Relaxed structures from a DFT study of these cases:
- Sn on In's site with added H near the interface of amorphous HfO2 on amorphous In2O3
- Sn on In's site near the interface of amorphous HfO2 on amorphous In2O3

They can include metastable forms and reference structures, such as a clean host or a free molecule. Learned potentials proposed many of the starting structures, and made any amorphous part.

A periodic cell (Hf40In51O158Sn, charge +1), relaxed in HSE06:
250
Lattice="11 0 0 0 11 0 0 0 26.2338" pbc="T T T"
O 10.881 9.502 0.042
Hf 7.724 8.131 0.232
Hf 5.564 5.511 0.322
O 9.521 7.179 0.311
O 5.791 9.475 0.301
O 10.977 4.551 0.412
O 3.862 6.455 0.524
In 9.825 0.24 0.631
O 1.047 0.85 0.59
In 1.786 5.675 0.561
O 7.724 0.868 0.746
O 2.7 3.67 1.004
O 2.739 9.694 1.129
In 5.717 0.358 1.401
In 0.747 2.902 1.427
In 4.242 8.304 1.36
O 3.771 1.285 1.613
O 6.501 7.147 1.604
O 8.667 9.355 1.687
O 9.903 1.966 1.914
In 10.736 8.329 1.904
In 7.931 2.847 2.008
O 5.548 4.646 2.113
O 1.507 7.218 2.081
In 2.104 0.168 2.458
O 6.091 2.051 2.62
In 4.185 3.1 2.682
O 0.977 4.737 2.901
O 8.208 4.685 3.149
O 0.218 10.167 3.13
O 1.337 1.947 3.321
O 5.67 10.227 3.275
In 6.413 6.035 3.429
O 4.275 7.536 3.36
In 7.537 9.27 3.368
In 10.151 5.35 3.618
In 2.368 6.442 3.777
O 10.07 7.438 3.756
In 10.271 1.448 3.957
O 8.237 1.975 4.042
O 3.452 4.539 4.17
O 7.227 7.616 4.454
O 2.71 10.551 4.518
In 6.342 0.99 4.554
O 4.339 2.074 4.632
In 1.536 3.616 4.654
O 10.38 3.438 4.781
In 4.277 9.066 4.829
O 7.951 10.483 4.971
In 0.84 9.568 5.053
In 8.162 3.72 5.237
O 2.278 8.016 5.278
O 6.34 5.116 5.376
O 1.246 5.572 5.578
In 8.98 7.514 5.641
O 9.213 5.483 5.727
O 10.733 0.525 5.769
In 4.771 3.788 5.798
In 3.255 0.909 6.087
O 5.162 10.805 6.148
O 6.695 2.499 6.156
O 1.769 2.502 6.414
O 10.399 8.9 6.464
O 4.702 8.014 6.61
In 9.024 10.535 6.693
In 10.751 4.89 7.03
In 2.588 6.698 6.977
O 4.18 5.267 7.228
In 6.024 6.392 7.162
O 7.641 7.892 7.194
O 4.21 2.403 7.426
Sn 0.406 1.519 7.543
O 9.924 2.971 7.582
O 1.893 10.98 7.556
In 6.026 1.403 7.777
In 5.792 9.366 7.882
O 1.578 4.978 8.145
O 7.458 10.813 8.076
O 10.117 6.424 8.334
O 10.228 0.099 8.401
In 2.998 3.618 8.58
O 7.315 5.139 8.586
O 1.698 7.658 8.551
In 0.36 9.189 8.62
O 4.732 10.978 8.914
In 8.302 7.133 9.085
O 5.96 7.649 9.082
O 1.494 2.111 9.295
In 8.742 3.45 9.364
O 6.656 2.387 9.517
In 2.707 0.299 9.565
In 0.728 6.013 9.742
O 9.558 8.875 9.695
O 10.455 4.34 10.05
In 8.645 10.795 10.04
O 4.083 4.156 10.197
In 6.067 4.479 10.154
O 1.432 9.92 10.368
O 9.321 1.772 10.636
In 5.644 0.821 10.749
O 6.665 9.991 10.77
In 0.378 2.871 11.132
In 5.67 7.975 11.136
O 3.679 1.096 11.237
O 7.94 7.28 11.163
O 7.824 4.227 11.302
O 3.57 7.417 11.255
O 0.449 7.162 11.431
O 1.681 4.773 11.516
O 5.746 5.886 11.7
In 9.682 8.254 11.834
In 1.986 8.582 11.864
In 3.67 5.415 11.967
O 8.973 10.247 12.104
O 6.712 1.196 12.437
In 8.286 2.57 12.439
In 7.673 5.847 12.724
O 1.125 1.737 12.752
O 10.223 3.676 12.871
In 3.172 2.144 12.952
In 0.238 5.505 12.97
O 4.43 3.709 13.118
O 5.802 8.668 13.144
In 7.085 10.272 13.174
O 0.186 9.017 13.305
O 9.499 6.759 13.402
O 3.106 9.082 13.531
In 10.175 10.768 13.72
O 9.273 1.586 14.02
O 7.187 3.432 14.174
O 3.99 6.098 14.166
O 1.506 4.086 14.284
O 3.696 0.983 14.572
Hf 0.166 2.661 14.552
O 6.739 5.971 14.567
O 0.809 6.502 14.745
Hf 4.504 8.108 14.714
O 8.786 9.338 14.668
Hf 5.405 4.308 14.807
In 2.243 10.447 14.786
O 6.9 0.331 15.129
O 0.521 0.562 15.124
Hf 10.466 7.973 15.168
Hf 2.442 5.523 15.529
Hf 7.95 2.202 15.629
O 9.685 3.593 15.666
O 1.184 8.893 15.732
O 6.203 8.411 15.778
O 3.594 3.864 15.924
O 3.854 9.767 16.065
Hf 4.927 0.623 16.201
O 5.905 2.594 16.27
O 9.214 6.5 16.264
O 3.341 7.227 16.323
Hf 7.143 6.816 16.441
Hf 8.061 10.044 16.505
O 9.157 0.784 16.571
O 0.93 2.457 16.578
O 5.705 5.342 16.699
O 9.999 9.271 16.904
Hf 9.392 4.712 17.285
Hf 0.11 0.814 17.409
O 1.764 5.075 17.383
Hf 2.27 8.562 17.378
O 8.035 3.214 17.487
O 6.251 10.71 17.476
O 3.651 1.165 17.622
Hf 2.58 3.143 17.645
O 7.777 8.353 17.766
O 1.485 10.431 17.913
Hf 6.241 3.978 18.008
O 0.675 7.494 18.123
O 7.642 5.602 18.247
O 4.405 3.433 18.567
O 10.62 4.453 18.779
Hf 9.931 8.607 18.839
O 8.485 10.357 18.819
O 1.501 1.7 18.947
O 10.084 1.56 19.041
Hf 6.568 9.669 19.132
O 3.177 9.062 19.194
Hf 2.921 0.167 19.382
Hf 1.214 5.834 19.358
O 5.827 7.846 19.407
O 2.136 3.905 19.643
O 3.14 6.29 19.588
O 9.036 7.193 19.914
O 4.969 10.729 19.916
Hf 0.242 2.937 20.137
O 6.133 4.459 20.09
Hf 7.136 6.393 20.221
O 10.494 9.902 20.269
Hf 8.953 0.58 20.434
Hf 4.091 3.665 20.531
Hf 4.016 7.688 20.52
O 7.216 1.788 20.621
O 0.476 7.431 20.632
O 3.667 1.698 20.798
O 7.192 10.232 21.065
O 0.282 4.907 21.181
O 1.929 10.745 21.222
O 9.603 2.455 21.349
O 8.422 5.128 21.302
Hf 5.631 0.769 21.539
O 5.465 6.648 21.514
Hf 0.842 9.091 21.744
Hf 7.438 3.486 21.847
Hf 9.9 6.524 21.843
O 1.102 2.464 21.997
O 3.2 4.707 21.993
O 7.797 7.573 22.023
O 2.771 8.072 22.056
O 5.374 2.845 22.153
O 9.326 0.102 22.385
O 10.009 8.504 22.654
O 4.267 10.931 22.746
Hf 2.486 1.066 22.818
Hf 8.046 9.542 22.895
Hf 1.325 4.441 23.009
O 6.448 4.781 23.208
O 0.68 6.46 23.179
Hf 10.242 1.762 23.283
Hf 6.448 6.807 23.378
O 6.79 0.31 23.537
O 8.22 2.77 23.524
Hf 4.432 4.389 23.63
O 6.153 8.837 23.649
O 0.832 0.583 23.829
O 3.007 2.812 23.828
O 1.138 9.023 23.844
O 9.272 6.248 23.929
O 10.774 3.626 24.001
O 4.542 6.429 23.987
Hf 2.602 7.302 24.017
O 2.49 5.215 24.508
Hf 5.021 10.303 24.551
Hf 10.465 7.856 24.701
O 8.581 8.994 24.81
O 3.148 0.44 24.883
O 3.5 8.919 24.938
O 9.368 1.104 25.024
Hf 7.441 1.741 25.096
In 9.423 4.681 25.297
O 6.888 6.568 25.405
O 4.979 3.885 25.527
Hf 1.766 10.12 25.546
O 5.49 1.123 25.598
O 1.253 7.329 25.612
In 3.554 2.247 25.886
O 7.867 3.577 26.195

A periodic cell (Hf40In51O158Sn, net moment 1 μB), relaxed in HSE06:
250
Lattice="11 0 0 0 11 0 0 0 26.2338" pbc="T T T"
O 10.88 9.497 0.029
Hf 7.719 8.132 0.232
Hf 5.536 5.531 0.311
O 9.516 7.172 0.299
O 5.795 9.479 0.275
O 10.977 4.551 0.402
O 3.841 6.481 0.512
In 9.829 0.238 0.629
O 1.05 0.844 0.577
In 1.772 5.686 0.602
O 7.727 0.859 0.732
O 2.697 3.677 0.991
O 2.75 9.696 1.119
In 5.72 0.363 1.392
In 0.748 2.902 1.421
In 4.261 8.314 1.387
O 3.77 1.289 1.598
O 6.472 7.164 1.59
O 8.664 9.35 1.676
O 9.901 1.97 1.897
In 10.731 8.339 1.911
In 7.933 2.86 2.005
O 5.534 4.66 2.093
O 1.507 7.24 2.093
In 2.109 0.168 2.456
O 6.091 2.063 2.598
In 4.185 3.102 2.679
O 0.978 4.75 2.886
O 8.198 4.699 3.132
O 0.205 10.184 3.115
O 5.668 10.225 3.241
O 1.337 1.953 3.305
In 6.392 6.041 3.427
O 4.28 7.524 3.373
In 7.538 9.279 3.369
In 10.144 5.355 3.611
O 10.06 7.444 3.746
In 2.362 6.448 3.794
In 10.266 1.445 3.948
O 8.232 1.985 4.027
O 3.453 4.531 4.165
O 7.218 7.621 4.444
In 6.338 0.991 4.546
O 2.703 10.553 4.501
O 4.348 2.059 4.623
In 1.534 3.617 4.649
O 10.379 3.442 4.759
In 4.266 9.058 4.845
O 7.942 10.499 4.966
In 0.828 9.581 5.052
In 8.159 3.723 5.237
O 2.268 8.028 5.282
O 6.337 5.11 5.37
O 1.255 5.574 5.575
In 8.97 7.522 5.639
O 9.215 5.49 5.715
O 10.729 0.531 5.766
In 4.769 3.776 5.797
In 3.255 0.898 6.085
O 5.147 10.762 6.136
O 6.697 2.49 6.156
O 1.776 2.5 6.405
O 10.389 8.905 6.468
O 4.671 7.976 6.627
In 9.017 10.542 6.695
In 10.755 4.907 7.024
In 2.607 6.711 6.988
O 4.18 5.24 7.243
In 6.023 6.374 7.169
O 7.622 7.894 7.189
O 4.212 2.383 7.428
Sn 0.407 1.529 7.542
O 9.929 2.989 7.582
O 1.885 10.975 7.56
In 6.038 1.406 7.79
In 5.781 9.357 7.87
O 1.577 4.981 8.15
O 7.455 10.808 8.094
O 10.107 6.426 8.338
O 10.224 0.111 8.406
In 3.009 3.625 8.574
O 7.319 5.142 8.596
O 1.698 7.66 8.563
In 0.366 9.204 8.61
O 4.737 10.973 8.925
In 8.295 7.15 9.085
O 5.967 7.655 9.096
O 1.498 2.118 9.303
In 8.753 3.47 9.361
O 6.657 2.392 9.535
In 2.711 0.304 9.565
In 0.723 6.023 9.738
O 9.564 8.88 9.701
In 8.653 10.806 10.036
O 10.455 4.358 10.082
O 4.086 4.15 10.208
In 6.071 4.478 10.161
O 1.429 9.929 10.377
O 9.331 1.786 10.645
In 5.644 0.83 10.754
O 6.66 9.995 10.822
In 0.383 2.867 11.131
In 5.67 7.98 11.145
O 7.942 7.291 11.174
O 3.676 1.082 11.256
O 7.828 4.239 11.318
O 3.575 7.416 11.265
O 0.458 7.16 11.443
O 1.688 4.764 11.537
O 5.747 5.888 11.712
In 9.691 8.26 11.829
In 1.993 8.587 11.856
In 3.672 5.411 11.965
O 8.983 10.256 12.105
In 8.291 2.575 12.438
O 6.708 1.212 12.45
In 7.678 5.858 12.726
O 1.12 1.732 12.768
O 10.227 3.678 12.887
In 3.169 2.143 12.954
In 0.241 5.505 12.966
O 4.428 3.708 13.133
O 5.805 8.659 13.166
In 7.08 10.276 13.151
O 0.189 9.021 13.315
O 9.506 6.767 13.41
O 3.106 9.075 13.538
In 10.175 10.772 13.721
O 9.269 1.587 14.027
O 7.188 3.437 14.186
O 3.998 6.095 14.179
O 1.51 4.081 14.3
O 3.689 0.982 14.581
Hf 0.168 2.661 14.554
O 6.747 5.974 14.575
O 0.812 6.499 14.749
Hf 4.507 8.106 14.718
O 8.785 9.336 14.672
Hf 5.407 4.311 14.809
In 2.24 10.442 14.783
O 6.897 0.33 15.132
O 0.517 0.556 15.136
Hf 10.469 7.972 15.162
Hf 2.443 5.521 15.532
Hf 7.947 2.2 15.63
O 9.687 3.59 15.675
O 1.187 8.888 15.738
O 6.198 8.408 15.799
O 3.598 3.863 15.934
O 3.851 9.765 16.07
Hf 4.927 0.62 16.199
O 5.904 2.59 16.277
O 9.218 6.501 16.271
O 3.343 7.222 16.333
Hf 7.145 6.813 16.445
Hf 8.061 10.043 16.501
O 9.154 0.783 16.575
O 0.93 2.452 16.585
O 5.705 5.342 16.705
O 10.005 9.281 16.904
Hf 9.393 4.711 17.287
Hf 0.11 0.805 17.405
O 1.764 5.072 17.385
Hf 2.272 8.558 17.381
O 8.035 3.212 17.491
O 6.25 10.706 17.477
O 3.654 1.161 17.625
Hf 2.581 3.139 17.644
O 7.788 8.352 17.77
O 1.488 10.427 17.917
Hf 6.241 3.975 18.008
O 0.674 7.492 18.126
O 7.642 5.599 18.25
O 4.407 3.426 18.569
O 10.622 4.449 18.779
Hf 9.929 8.606 18.833
O 8.484 10.357 18.817
O 10.087 1.557 19.038
O 1.503 1.694 18.951
Hf 6.569 9.665 19.13
O 3.18 9.059 19.197
Hf 2.923 0.162 19.382
Hf 1.215 5.831 19.359
O 5.829 7.841 19.404
O 2.139 3.902 19.641
O 3.14 6.291 19.586
O 9.041 7.187 19.911
O 4.972 10.724 19.918
Hf 0.245 2.932 20.134
O 6.134 4.456 20.09
Hf 7.139 6.39 20.222
O 10.494 9.896 20.266
Hf 8.956 0.577 20.43
Hf 4.094 3.655 20.532
Hf 4.018 7.684 20.524
O 7.217 1.783 20.614
O 0.482 7.426 20.636
O 3.666 1.691 20.799
O 7.196 10.227 21.06
O 0.285 4.904 21.177
O 1.929 10.737 21.22
O 9.605 2.452 21.343
O 8.427 5.122 21.296
Hf 5.638 0.76 21.544
O 5.468 6.647 21.515
Hf 0.844 9.085 21.746
Hf 7.44 3.481 21.84
Hf 9.902 6.52 21.843
O 1.104 2.461 21.992
O 3.204 4.706 21.983
O 7.8 7.569 22.015
O 5.378 2.836 22.149
O 2.772 8.062 22.059
O 9.328 0.099 22.38
O 10.01 8.501 22.651
O 4.266 10.923 22.739
Hf 2.489 1.061 22.815
Hf 8.047 9.539 22.891
Hf 1.328 4.437 23.007
O 6.451 4.778 23.195
O 0.676 6.453 23.179
Hf 10.243 1.76 23.28
Hf 6.46 6.802 23.381
O 6.79 0.304 23.523
O 8.22 2.759 23.512
Hf 4.433 4.388 23.625
O 6.152 8.832 23.634
O 0.833 0.577 23.819
O 3.008 2.81 23.819
O 1.138 9.015 23.845
O 9.262 6.247 23.918
O 10.772 3.626 23.992
O 4.554 6.426 23.996
Hf 2.603 7.295 24.027
O 2.501 5.211 24.49
Hf 5.022 10.296 24.549
Hf 10.464 7.854 24.703
O 8.575 8.988 24.803
O 3.149 0.44 24.873
O 3.499 8.921 24.923
O 9.371 1.095 25.015
Hf 7.445 1.74 25.095
In 9.423 4.688 25.296
O 6.894 6.559 25.404
O 4.979 3.889 25.519
Hf 1.769 10.12 25.548
O 5.491 1.125 25.582
O 1.248 7.314 25.61
In 3.555 2.248 25.882
O 7.878 3.564 26.178

A periodic cell (HHf40In51O158Sn, charge +2), relaxed in r2SCAN:
251
Lattice="11 0 0 0 11 0 0 0 26.2338" pbc="T T T"
O 7.763 3.724 0.001
O 10.878 9.534 0.013
Hf 7.715 8.143 0.214
Hf 5.746 5.41 0.346
O 9.544 7.18 0.264
O 5.812 9.442 0.312
O 10.97 4.627 0.478
In 1.859 5.682 0.467
O 4.003 6.354 0.482
In 9.801 0.263 0.637
O 1.041 0.891 0.576
O 7.704 0.935 0.749
O 2.7 3.696 1.006
O 2.725 9.751 1.1
In 4.137 8.265 1.213
In 5.714 0.339 1.412
In 0.746 2.937 1.416
O 3.774 1.3 1.605
O 6.698 7.037 1.603
O 8.693 9.401 1.639
O 9.891 2.025 1.894
In 10.778 8.335 1.853
In 7.898 2.884 2.044
O 1.625 7.289 1.966
O 5.598 4.59 2.157
In 2.103 0.216 2.445
O 6.084 2.018 2.66
In 4.178 3.091 2.707
O 1.03 4.856 2.979
O 0.197 10.244 3.104
O 8.199 4.7 3.203
O 1.37 2.018 3.324
O 4.364 7.497 3.26
In 7.597 9.243 3.342
O 5.705 10.213 3.294
In 6.378 6.056 3.461
In 10.133 5.39 3.594
In 2.432 6.437 3.668
O 10.07 7.499 3.723
In 10.289 1.459 3.922
O 8.253 1.974 4.068
O 3.49 4.552 4.195
O 7.202 7.645 4.499
O 2.733 10.591 4.485
In 6.378 0.98 4.575
O 4.347 2.058 4.66
O 10.393 3.465 4.742
In 1.536 3.667 4.714
In 4.334 9.092 4.703
In 0.855 9.617 5.02
O 7.985 10.454 4.972
O 2.3 8.05 5.099
In 8.235 3.721 5.299
O 6.374 5.117 5.418
O 1.348 5.591 5.733
In 8.969 7.562 5.664
O 10.754 0.583 5.764
In 4.809 3.77 5.815
O 9.264 5.534 5.753
In 3.258 0.91 6.101
O 6.734 2.495 6.202
O 5.185 10.781 6.165
O 10.425 8.937 6.441
O 1.784 2.62 6.532
O 4.694 7.967 6.494
In 9.034 10.587 6.701
In 2.773 6.82 6.798
In 10.809 5.106 7.123
In 6.032 6.371 7.164
O 7.596 7.921 7.236
O 4.153 5.232 7.254
O 4.229 2.383 7.444
O 1.899 0.033 7.511
Sn 0.378 1.542 7.555
O 9.934 3.097 7.608
In 6.014 1.37 7.8
In 5.763 9.344 7.845
O 7.441 10.806 8.105
O 10.219 6.762 8.259
O 10.197 0.114 8.405
O 1.992 7.773 8.427
In 2.931 3.572 8.515
O 1.41 4.928 8.511
O 7.341 5.149 8.592
In 0.218 8.858 8.572
O 4.686 10.939 8.937
In 8.335 7.113 9.087
O 5.802 7.613 9.059
In 8.649 3.412 9.331
O 1.416 2.081 9.352
In 2.618 0.206 9.549
O 6.602 2.401 9.544
H 0.034 4.61 9.488
O 9.464 8.902 9.717
In 1.807 6.322 9.978
In 8.622 10.824 10.029
O 3.989 4.314 10.13
O 10.339 4.41 10.146
In 6.004 4.502 10.138
O 1.336 9.793 10.313
O 9.31 1.802 10.638
In 5.548 0.793 10.781
O 6.617 9.97 10.807
In 0.326 2.788 11.148
O 7.887 7.262 11.146
In 5.688 7.974 11.111
O 3.563 1.094 11.24
O 3.327 7.268 11.197
O 7.777 4.234 11.288
O 0.453 7.147 11.361
O 1.721 4.706 11.562
O 5.699 5.909 11.717
In 9.661 8.241 11.798
In 1.891 8.659 11.981
In 3.709 5.319 12.133
O 8.962 10.257 12.087
O 6.673 1.186 12.435
In 8.234 2.577 12.447
In 7.64 5.837 12.744
O 1.022 1.61 12.781
O 10.216 3.662 12.85
In 0.2 5.507 12.88
In 3.071 2.148 12.994
O 4.484 3.612 13.148
O 5.773 8.611 13.134
In 7.07 10.248 13.174
O 0.164 9.005 13.298
O 9.475 6.765 13.373
O 3.131 9.093 13.549
In 10.189 10.797 13.678
O 9.245 1.594 14.022
O 7.195 3.462 14.184
O 1.565 3.988 14.242
O 3.981 6.067 14.182
O 3.67 0.983 14.592
Hf 0.146 2.65 14.579
O 6.701 5.989 14.59
O 0.777 6.447 14.698
O 8.782 9.336 14.65
Hf 4.513 8.101 14.755
In 2.232 10.449 14.844
Hf 5.403 4.286 14.861
O 6.883 0.333 15.118
O 0.485 0.544 15.165
Hf 10.449 7.962 15.166
Hf 2.403 5.496 15.528
Hf 7.942 2.2 15.637
O 9.681 3.613 15.654
O 1.193 8.837 15.71
O 6.22 8.437 15.781
O 3.582 3.857 15.941
O 3.864 9.746 16.081
Hf 4.923 0.628 16.206
O 9.207 6.51 16.248
O 5.897 2.596 16.273
O 3.335 7.193 16.324
Hf 7.142 6.822 16.461
Hf 8.054 10.044 16.493
O 9.136 0.795 16.577
O 0.908 2.455 16.593
O 5.698 5.344 16.733
O 10.009 9.298 16.885
Hf 9.393 4.721 17.287
Hf 0.089 0.803 17.422
O 1.715 5.065 17.367
Hf 2.262 8.533 17.388
O 8.039 3.217 17.49
O 6.247 10.722 17.476
O 3.643 1.174 17.621
Hf 2.566 3.137 17.662
O 7.799 8.36 17.762
O 1.494 10.427 17.87
Hf 6.249 3.98 18.041
O 0.651 7.485 18.099
O 7.656 5.611 18.252
O 4.399 3.44 18.567
O 10.6 4.461 18.793
Hf 9.926 8.627 18.827
O 8.482 10.375 18.817
O 10.058 1.589 19.043
O 1.481 1.691 18.959
Hf 6.564 9.688 19.137
O 3.159 9.073 19.188
Hf 2.913 0.172 19.378
Hf 1.194 5.84 19.361
O 5.82 7.858 19.357
O 3.128 6.299 19.54
O 2.122 3.911 19.643
O 9.042 7.213 19.906
O 4.958 10.744 19.909
Hf 0.223 2.947 20.145
O 6.13 4.477 20.096
Hf 7.139 6.416 20.208
O 10.504 9.932 20.243
Hf 8.933 0.611 20.435
Hf 4.084 3.683 20.536
Hf 4.013 7.69 20.488
O 7.198 1.819 20.6
O 0.485 7.447 20.609
O 3.658 1.718 20.795
O 7.183 10.264 21.067
O 0.272 4.924 21.186
O 1.92 10.779 21.215
O 8.421 5.151 21.292
O 9.571 2.502 21.361
Hf 5.617 0.797 21.535
O 5.467 6.665 21.473
Hf 0.842 9.117 21.71
Hf 7.441 3.512 21.845
Hf 9.899 6.544 21.833
O 1.076 2.484 22.006
O 3.184 4.739 21.985
O 7.79 7.608 22
O 2.778 8.108 22.018
O 5.365 2.868 22.162
O 9.328 0.14 22.386
O 10.012 8.537 22.624
O 4.258 10.937 22.737
Hf 2.468 1.086 22.822
Hf 8.055 9.57 22.89
Hf 1.316 4.459 23.016
O 6.442 4.817 23.197
O 0.691 6.493 23.163
Hf 10.224 1.812 23.303
Hf 6.431 6.845 23.349
O 6.787 0.364 23.541
O 8.21 2.833 23.547
Hf 4.433 4.422 23.625
O 6.156 8.875 23.639
O 2.985 2.845 23.818
O 1.158 9.076 23.803
O 0.813 0.628 23.858
O 9.276 6.287 23.9
O 4.511 6.476 23.891
O 10.771 3.673 24.042
Hf 2.607 7.341 23.968
O 2.488 5.245 24.522
Hf 5.023 10.329 24.539
Hf 10.474 7.893 24.671
O 8.599 9.033 24.795
O 3.145 0.46 24.857
O 9.336 1.163 25.039
O 3.515 8.919 24.966
Hf 7.404 1.794 25.096
In 9.411 4.775 25.347
O 6.891 6.602 25.358
O 5.005 3.864 25.5
Hf 1.746 10.159 25.52
O 5.476 1.116 25.611
O 1.274 7.383 25.581
In 3.546 2.264 25.88

A periodic cell (HHf40In51O158Sn, charge +3, net moment 1 μB), relaxed in r2SCAN:
251
Lattice="11 0 0 0 11 0 0 0 26.2338" pbc="T T T"
O 10.884 9.521 0.021
Hf 7.718 8.152 0.213
Hf 5.698 5.434 0.335
O 9.533 7.174 0.278
O 5.829 9.467 0.297
O 10.97 4.605 0.461
In 1.844 5.682 0.505
O 3.969 6.386 0.487
In 9.808 0.255 0.641
O 1.048 0.855 0.593
O 7.707 0.924 0.749
O 2.704 3.688 1.007
O 2.763 9.697 1.135
In 4.242 8.262 1.293
In 5.707 0.348 1.405
In 0.748 2.918 1.418
O 3.763 1.287 1.607
O 6.588 7.124 1.612
O 8.688 9.388 1.647
O 9.894 2.01 1.913
In 10.76 8.328 1.869
In 7.903 2.869 2.023
O 1.565 7.241 2.031
O 5.582 4.597 2.133
In 2.11 0.175 2.466
O 6.083 2.021 2.656
In 4.182 3.08 2.7
O 1 4.769 2.944
O 0.202 10.188 3.102
O 8.181 4.695 3.17
O 1.341 1.963 3.327
O 4.33 7.45 3.324
In 7.53 9.23 3.309
O 5.646 10.191 3.272
In 6.304 6.061 3.458
In 10.125 5.358 3.565
In 2.381 6.411 3.735
O 10.054 7.466 3.728
In 10.275 1.454 3.95
O 8.242 1.968 4.064
O 3.485 4.516 4.189
O 7.134 7.646 4.488
O 2.71 10.53 4.5
In 6.353 0.953 4.559
O 4.331 2.014 4.651
In 1.553 3.609 4.678
O 10.388 3.47 4.826
In 4.306 9.031 4.777
O 7.959 10.434 4.942
In 0.826 9.536 5.013
In 8.148 3.728 5.241
O 2.295 8.012 5.203
O 6.324 5.088 5.396
O 1.322 5.575 5.624
In 8.927 7.56 5.598
O 9.177 5.531 5.714
O 10.73 0.512 5.762
In 4.773 3.722 5.824
In 3.239 0.848 6.09
O 6.696 2.467 6.186
O 5.167 10.722 6.164
O 1.781 2.48 6.443
O 10.403 8.874 6.469
O 4.66 7.911 6.582
In 9.009 10.526 6.679
In 10.746 4.941 6.942
In 2.684 6.725 6.917
In 6.028 6.322 7.173
O 7.623 7.878 7.214
O 4.158 5.177 7.29
Sn 0.387 1.495 7.529
O 4.194 2.31 7.455
O 9.924 2.987 7.602
O 1.855 10.913 7.559
In 6.007 1.322 7.777
In 5.78 9.288 7.86
O 7.447 10.758 8.093
O 1.469 4.84 8.222
O 10.192 0.091 8.399
O 10.164 6.363 8.416
O 1.766 7.658 8.502
In 3.001 3.575 8.577
O 7.326 5.078 8.571
In 0.361 9.177 8.56
O 4.716 10.895 8.936
In 8.318 7.09 9.083
O 5.917 7.565 9.079
H 0.023 3.989 9.199
O 1.446 2.056 9.326
In 8.634 3.333 9.308
O 6.638 2.336 9.521
In 2.689 0.239 9.559
In 0.885 6.111 9.736
O 9.565 8.834 9.676
O 10.486 4.194 9.985
In 8.631 10.748 10.024
In 6.045 4.458 10.148
O 4.068 4.077 10.23
O 1.374 9.881 10.365
O 9.325 1.732 10.64
In 5.605 0.768 10.761
O 6.647 9.935 10.807
In 5.636 7.941 11.13
In 0.362 2.673 11.184
O 7.917 7.253 11.16
O 3.51 7.37 11.249
O 3.629 1.04 11.255
O 7.857 4.205 11.254
O 1.658 4.704 11.461
O 0.436 7.116 11.451
O 5.724 5.849 11.706
In 9.667 8.236 11.808
In 1.954 8.581 11.891
In 3.646 5.364 11.978
O 8.973 10.239 12.092
O 6.674 1.178 12.448
In 8.259 2.54 12.434
In 7.652 5.809 12.716
O 1.103 1.586 12.826
O 10.232 3.615 12.82
In 0.249 5.45 12.938
In 3.157 2.121 12.964
O 4.441 3.672 13.122
O 5.768 8.62 13.153
In 7.072 10.231 13.157
O 0.175 8.983 13.286
O 9.488 6.714 13.387
O 3.063 9.06 13.573
In 10.189 10.751 13.713
O 9.26 1.563 14.025
O 7.199 3.432 14.174
O 1.515 4.041 14.236
O 3.975 6.064 14.165
O 3.693 0.959 14.583
Hf 0.155 2.633 14.577
O 6.696 5.967 14.554
O 0.814 6.481 14.713
Hf 4.472 8.07 14.707
O 8.762 9.316 14.653
Hf 5.388 4.274 14.818
In 2.194 10.457 14.788
O 6.883 0.313 15.122
Hf 10.386 7.86 15.111
O 0.483 0.561 15.192
Hf 2.426 5.492 15.524
Hf 7.941 2.183 15.628
O 9.681 3.563 15.665
O 6.141 8.395 15.803
O 1.004 8.938 15.785
O 3.583 3.836 15.918
O 3.772 9.759 16.103
Hf 4.906 0.62 16.21
O 9.171 6.418 16.184
O 5.892 2.571 16.26
O 3.266 7.225 16.293
Hf 7.113 6.779 16.407
Hf 8.026 10.054 16.478
O 9.169 0.737 16.582
O 0.949 2.501 16.578
O 5.68 5.321 16.71
O 9.887 8.996 16.924
Hf 9.382 4.699 17.292
O 1.78 5.076 17.388
Hf 2.275 8.601 17.364
Hf 0.108 0.899 17.455
O 8.032 3.188 17.489
O 6.259 10.722 17.485
O 3.612 1.139 17.625
Hf 2.592 3.155 17.67
O 7.799 8.354 17.664
Hf 6.253 3.974 18.031
O 1.312 10.393 18.01
O 0.734 7.478 18.118
O 7.654 5.608 18.237
O 4.424 3.403 18.57
O 10.63 4.489 18.776
O 8.551 10.323 18.833
O 10.052 1.637 19.049
O 1.493 1.728 18.965
Hf 10.122 8.629 18.988
O 3.178 9.101 19.15
Hf 6.605 9.705 19.157
O 5.872 7.872 19.322
Hf 2.917 0.189 19.413
Hf 1.25 5.853 19.355
O 3.175 6.322 19.583
O 2.156 3.929 19.652
O 9.037 7.279 19.897
O 4.976 10.714 19.941
O 6.135 4.494 20.091
Hf 0.234 2.988 20.16
Hf 7.15 6.423 20.212
O 10.524 10.008 20.378
Hf 8.955 0.616 20.454
Hf 4.108 3.687 20.541
Hf 4.043 7.747 20.489
O 7.212 1.825 20.601
O 0.452 7.539 20.575
O 3.682 1.716 20.789
O 7.214 10.274 21.075
O 0.299 4.97 21.173
O 1.956 10.783 21.236
O 8.453 5.165 21.269
O 9.589 2.52 21.369
O 5.492 6.724 21.468
Hf 5.639 0.801 21.559
Hf 7.466 3.521 21.837
Hf 0.879 9.146 21.79
Hf 9.903 6.572 21.854
O 1.103 2.513 22.001
O 3.208 4.741 21.988
O 7.821 7.607 22.014
O 2.794 8.115 22.024
O 5.383 2.872 22.164
O 9.299 0.181 22.421
O 10.025 8.561 22.666
Hf 2.48 1.103 22.842
O 4.263 10.956 22.751
Hf 8.068 9.586 22.909
Hf 1.332 4.484 23.013
O 0.71 6.529 23.145
O 6.457 4.835 23.165
Hf 10.236 1.829 23.314
Hf 6.454 6.855 23.363
O 6.787 0.371 23.539
O 8.213 2.847 23.547
Hf 4.451 4.424 23.619
O 6.17 8.883 23.641
O 0.812 0.628 23.829
O 3.004 2.852 23.828
O 1.184 9.077 23.848
O 9.291 6.296 23.905
O 4.538 6.475 23.905
O 10.78 3.7 24.023
Hf 2.63 7.341 23.996
O 2.498 5.255 24.519
Hf 5.028 10.334 24.547
Hf 10.484 7.902 24.699
O 8.6 9.048 24.816
O 3.138 0.458 24.877
O 3.538 8.923 24.965
O 9.355 1.192 25.056
Hf 7.415 1.805 25.1
In 9.411 4.769 25.342
O 6.909 6.589 25.374
O 5.009 3.878 25.498
O 5.478 1.136 25.607
O 1.281 7.373 25.601
Hf 1.782 10.133 25.577
In 3.553 2.268 25.883
O 7.778 3.701 26.223
